Relaxed structures from a DFT study of amorphous TiC; melt-quenched

They can include metastable forms, forms that only their symmetry keeps from distorting, and reference structures, such as a clean host or a free molecule. Many lattices were held, and may come from another functional. Learned potentials proposed many of the starting structures, and made any amorphous part.

A cell of the glass (70 C and 70 Ti atoms), relaxed in PBEsol with its volume free:
140
Lattice="11.5093 0 0 0 11.5093 0 0 0 11.5093" pbc="T T T"
Ti 9.816 0.258 0.01
Ti 11.116 2.813 0.048
C 9.425 7.994 0.099
C 1.355 1.656 0.279
C 8.239 4.56 0.318
Ti 5.548 7.718 0.259
Ti 8.026 9.475 0.263
C 4.166 3.432 0.351
Ti 5.88 4.836 0.413
Ti 0.199 5.67 0.639
C 0.729 10.164 0.598
Ti 5.151 1.602 0.851
C 3.815 4.643 1.045
Ti 2.139 3.341 1.096
Ti 2.407 0.11 1.163
Ti 8.435 6.385 1.255
C 9.006 1.829 1.362
C 7.586 4.228 1.498
Ti 2.299 8.674 1.479
Ti 4.964 10.285 1.466
Ti 7.507 0.218 1.611
C 10.348 1.856 1.73
C 6.295 6.43 1.661
C 9.433 10.65 1.714
Ti 10.835 7.722 1.822
C 4.375 8.319 1.904
C 1.242 6.875 2.128
C 6.904 9.756 2.095
C 10.227 5.71 2.35
Ti 4.2 6.212 2.262
Ti 9.392 3.77 2.399
Ti 11.357 10.334 2.444
C 5.706 0.642 2.598
C 2.805 1.99 2.648
Ti 0.558 1.783 2.716
Ti 4.321 3.475 2.746
C 2.901 10.379 2.814
Ti 6.223 8.061 2.963
C 2.312 6.956 3.073
Ti 8.719 9.368 3.085
Ti 9.42 0.701 3.251
Ti 6.843 5.099 3.287
Ti 0.524 5.162 3.326
Ti 3.924 0.544 3.573
C 10.571 8.696 3.673
Ti 6.689 2.087 3.826
Ti 3.557 8.621 3.875
C 11.366 0.309 3.986
C 8.163 3.622 4.041
C 4.833 5.132 3.976
C 7.622 6.976 4.05
Ti 6.408 10.685 3.99
C 0.454 3.262 4.236
Ti 9.719 6.57 4.209
Ti 0.851 7.927 4.288
C 8.738 2.431 4.55
C 8.41 10.706 4.594
Ti 2.295 2.454 4.687
Ti 2.925 5.628 4.675
Ti 1.721 10.939 4.742
C 5.56 8.84 4.917
C 10.014 8.447 4.998
C 0.568 6.105 5.212
Ti 10.636 2.05 5.339
C 7.787 6.336 5.345
Ti 10.365 10.499 5.298
Ti 5.521 6.62 5.39
Ti 4.99 3.692 5.517
Ti 7.781 8.662 5.52
C 2.026 9.061 5.61
C 3.332 0.723 5.758
C 6.396 2.15 5.917
C 5.947 9.844 5.907
Ti 8.081 0.712 5.976
C 2.97 3.944 5.966
Ti 7.608 4.006 6.048
C 8.964 5.8 5.99
C 3.504 7.011 5.999
Ti 0.895 4.269 6.17
C 2.019 0.871 6.269
Ti 5.331 0.372 6.462
Ti 3.98 9.002 6.517
C 9.977 0.528 6.7
C 5.769 5.122 6.934
Ti 1.555 7.065 6.882
Ti 10.194 7.685 7.004
C 11.075 2.945 7.237
Ti 3.048 2.441 7.412
Ti 9.98 4.738 7.361
Ti 1.163 9.645 7.439
Ti 0.39 0.949 7.481
Ti 3.58 5.316 7.469
C 8.353 8.585 7.504
Ti 7.644 6.417 7.555
C 5.541 6.329 7.683
Ti 6.737 9.712 7.848
C 7.281 0.173 7.982
Ti 6.608 2.159 8.008
C 1.233 5.149 8.006
Ti 3.094 11.493 8.028
C 8.07 3.947 8.127
Ti 9.44 2.039 8.244
Ti 9.524 10.611 8.188
C 4.654 1.389 8.467
C 3.205 9.351 8.473
C 4.575 9.942 8.459
C 9.561 6.325 8.602
C 0.321 8.073 8.556
C 10.733 9.006 8.616
C 2.023 6.052 8.741
C 4.76 2.802 8.768
C 1.855 1.531 8.908
Ti 0.684 3.281 9.036
C 3.79 3.8 9.012
Ti 5.103 7.838 9.002
Ti 5.904 4.64 9.06
C 10.512 0.448 9.345
C 7.808 3.203 9.32
Ti 11.441 6.187 9.448
Ti 8.742 8.011 9.505
Ti 2.21 7.867 9.684
Ti 5.731 11.459 9.722
Ti 8.788 4.944 9.943
C 10.696 1.693 9.973
C 6.797 8.955 10.035
Ti 0.918 0.282 10.286
Ti 3.261 1.955 10.322
Ti 3.039 5.062 10.506
C 5.007 6.163 10.487
C 3.878 7.041 10.49
Ti 3.652 9.982 10.481
Ti 11.206 8.921 10.645
C 5.749 9.52 10.819
C 1.05 4.321 10.9
C 7.881 0.222 10.983
C 1.707 9.797 11.148
C 10.357 6.979 11.248
C 6.687 0.844 11.325
Ti 7.878 2.554 11.251
C 4.045 0.236 11.387

A cell of the glass (70 C and 70 Ti atoms), relaxed in PBEsol with its volume free:
140
Lattice="11.4727 0 0 0 11.4727 0 0 0 11.4727" pbc="T T T"
C 2.701 7.952 0.109
C 8.261 9.691 0.078
C 9.479 2.36 0.271
Ti 5.468 5.06 0.599
Ti 6.213 1.984 0.826
Ti 3.33 3.013 0.805
Ti 11.461 3.523 0.925
C 1.087 5.282 0.92
Ti 9.736 8.421 0.943
Ti 3.869 11.443 1.034
Ti 1.082 0.902 1.218
Ti 4.447 8.464 1.186
Ti 2.906 6.186 1.302
Ti 1.493 9.393 1.303
Ti 8.314 3.843 1.533
Ti 7.255 7.122 1.835
Ti 7.21 10.249 1.758
C 5.068 3.419 1.934
C 1.759 4.526 1.917
C 0.036 7.787 1.871
Ti 9.853 0.998 2.073
C 2.795 1.399 2.193
C 5.182 6.505 2.164
C 3.231 9.817 2.34
C 6.015 0.455 2.403
C 11.442 2.147 2.475
C 6.342 3.433 2.596
C 8.621 5.86 2.602
C 0.312 10.93 2.597
C 8.652 8.93 2.823
C 4.018 6.966 2.852
Ti 0.1 5.711 2.992
C 0.909 7.738 2.994
Ti 4.491 1.82 3.223
Ti 1.707 2.958 3.203
Ti 4.317 4.818 3.317
C 9.419 4.969 3.324
Ti 10.81 9.236 3.315
C 7.426 8.629 3.426
Ti 4.874 10.3 3.395
Ti 2.292 11.242 3.498
C 6.687 11.373 3.601
Ti 7.425 1.823 3.685
Ti 2.797 8.325 3.723
Ti 10.257 3.142 3.777
Ti 5.747 7.544 3.973
C 9.361 1.191 4.114
Ti 11.456 0.79 4.323
C 3.499 3.189 4.357
Ti 7.397 4.661 4.37
Ti 8.774 7.212 4.386
Ti 8.614 10.657 4.438
C 0.432 4.08 4.64
C 4.149 0.27 4.748
C 5.495 5.477 4.876
C 4.748 8.998 4.999
C 0.709 5.384 5.149
C 0.742 2.741 5.171
Ti 0.379 7.328 5.225
C 10.041 8.747 5.219
Ti 2.641 1.573 5.454
C 7.288 2.856 5.578
Ti 5.991 10.758 5.588
C 1.444 11.38 5.629
Ti 5.191 3.427 5.658
Ti 2.403 4.266 5.682
C 4.315 5.33 5.732
Ti 10.117 4.983 5.835
C 2.012 8.453 5.847
C 4.63 0.906 5.991
C 8.188 5.753 6.012
Ti 3.69 7.273 6.019
C 5.637 8.477 6.046
Ti 0.344 9.766 6.046
Ti 3.308 10.183 5.962
Ti 9.039 1.761 6.113
C 9.987 7.987 6.445
C 7.744 11.398 6.404
Ti 6.312 6.465 6.478
C 9.108 11.152 6.69
Ti 8.193 9.205 6.842
C 10.677 6.764 6.925
Ti 6.353 1.617 7.144
C 9.934 3.46 7.183
Ti 7.788 4.117 7.303
Ti 0.565 2.597 7.385
Ti 1.001 5.637 7.457
Ti 3.599 2.151 7.748
C 5.363 3.441 7.732
C 2.215 3.885 7.784
Ti 4.028 4.942 7.816
Ti 1.881 11.334 7.757
Ti 10.656 0.077 7.89
Ti 8.816 6.743 7.855
Ti 2.232 8.499 8.017
C 3.741 7.21 8.066
Ti 5.254 8.773 8.074
C 0.486 9.79 8.112
C 9.847 2.453 8.193
C 3.647 10.169 8.155
C 5.007 6.677 8.282
Ti 8.041 0.05 8.584
C 7.427 8.163 8.644
Ti 11.24 7.822 8.667
C 7.202 9.6 8.749
C 3.65 11.467 8.818
C 0.821 1.041 8.876
Ti 10.321 4.44 9.063
C 8.365 5.088 9.105
C 6.651 1.579 9.157
C 1.56 6.614 9.284
C 0.412 5.781 9.443
Ti 6.558 6.042 9.415
C 9.868 11.312 9.732
Ti 9.122 9.312 9.787
Ti 5.172 3.154 9.865
Ti 5.323 0.123 10.006
Ti 1.903 4.309 9.977
Ti 10.879 1.877 10.1
Ti 8.134 2.967 10.051
Ti 0.303 10.43 10.124
Ti 2.48 1.138 10.184
Ti 3.724 6.771 10.162
C 7.206 1.068 10.343
Ti 3.219 9.717 10.34
C 10.082 7.475 10.547
C 10.942 8.626 10.632
Ti 6.535 8.868 10.686
C 3.732 4.741 10.949
C 4.437 1.588 11.147
Ti 8.819 5.802 11.052
C 1.301 2.559 11.197
C 9.745 3.704 11.2
C 6.79 3.854 11.161
C 5.651 7.077 11.241
Ti 8.723 0.297 11.311
C 7.01 6.675 11.307
Ti 0.704 6.948 11.283
C 5.025 10.049 11.366
C 1.993 10.977 11.398
